Relaxed structures: Si0.46875Ge0.53125/Si0.40625Ge0.59375 on Si0.25Ge0.75(001)

Each layer is strained to the substrate's lattice, and an alloy is one quasirandom cell.

A superlattice of the two layers (57 Ge and 39 Si atoms), relaxed in r2SCAN:
96
Lattice="7.9139 0 0 0 7.9139 0 0 0 33.0614" pbc="T T T"
Ge 7.878 0.009 0.72
Ge 0.021 3.95 0.71
Ge 3.935 3.978 0.676
Ge 3.993 7.894 0.699
Si 5.926 0.02 2.111
Ge 5.923 3.937 2.105
Si 1.989 3.958 2.072
Ge 1.987 7.913 2.087
Ge 2.009 2.012 3.464
Si 5.907 1.951 3.465
Ge 2.003 5.901 3.476
Ge 5.912 5.965 3.485
Si 3.983 1.979 4.834
Ge 7.888 1.979 4.839
Ge 0.002 5.933 4.889
Si 3.957 5.934 4.871
Si 0.026 0.015 6.225
Si 3.932 0.012 6.167
Si 3.99 3.945 6.168
Si 7.884 3.941 6.226
Si 1.995 0.032 7.535
Ge 5.921 0.027 7.54
Ge 1.995 3.925 7.535
Si 5.922 3.929 7.539
Si 2.009 1.951 8.908
Si 5.906 2.008 8.908
Ge 5.905 5.903 8.909
Ge 2.009 5.966 8.91
Ge 0.001 1.98 10.249
Si 3.958 1.982 10.244
Si 3.962 5.933 10.295
Ge 7.909 5.935 10.304
Ge 3.994 0.014 11.627
Ge 3.929 3.944 11.642
Ge 7.878 0.016 11.701
Ge 0.028 3.942 11.705
Ge 2.004 0.005 13.042
Si 5.91 0.033 13.069
Ge 5.916 3.924 13.079
Si 1.997 3.95 13.062
Si 5.898 1.945 14.448
Ge 2.016 1.999 14.444
Ge 2.019 5.913 14.439
Ge 5.896 5.971 14.435
Ge 7.889 1.944 15.803
Si 3.981 1.972 15.829
Ge 7.911 5.966 15.817
Si 3.961 5.939 15.851
Si 3.973 3.949 17.147
Si 0.02 0.001 17.207
Si 3.938 0.005 17.166
Ge 7.897 3.954 17.19
Si 1.989 0.003 18.512
Ge 5.925 0.019 18.549
Ge 2.015 3.953 18.534
Ge 5.896 3.936 18.583
Ge 1.986 1.943 19.918
Si 5.928 1.97 19.944
Ge 2.013 5.971 19.922
Ge 5.903 5.942 19.98
Ge 3.981 1.963 21.324
Ge 7.89 1.969 21.32
Ge 0.019 5.944 21.341
Si 3.94 5.948 21.343
Ge 0.028 3.952 22.746
Ge 3.927 3.979 22.708
Ge 3.957 7.889 22.741
Ge 7.911 0.003 22.776
Si 1.994 0.025 24.117
Si 1.991 3.931 24.121
Ge 5.922 3.989 24.128
Si 5.918 7.885 24.123
Ge 5.901 1.945 25.486
Si 2.014 1.973 25.456
Ge 2.008 5.94 25.461
Si 5.904 5.97 25.491
Ge 0.037 1.944 26.833
Ge 7.891 5.972 26.838
Si 3.922 1.971 26.853
Si 3.975 5.945 26.857
Si 0.026 0 28.237
Si 3.93 0.004 28.189
Si 3.956 3.955 28.16
Ge 7.912 3.959 28.209
Si 1.99 7.903 29.547
Ge 5.923 0.03 29.564
Ge 5.893 3.928 29.578
Ge 2.017 3.973 29.571
Ge 1.987 1.945 30.932
Si 5.925 1.979 30.961
Ge 5.9 5.936 30.974
Ge 2.015 5.975 30.978
Ge 3.979 1.968 32.342
Ge 7.891 1.976 32.332
Si 3.963 5.947 32.372
Ge 7.909 5.941 32.364
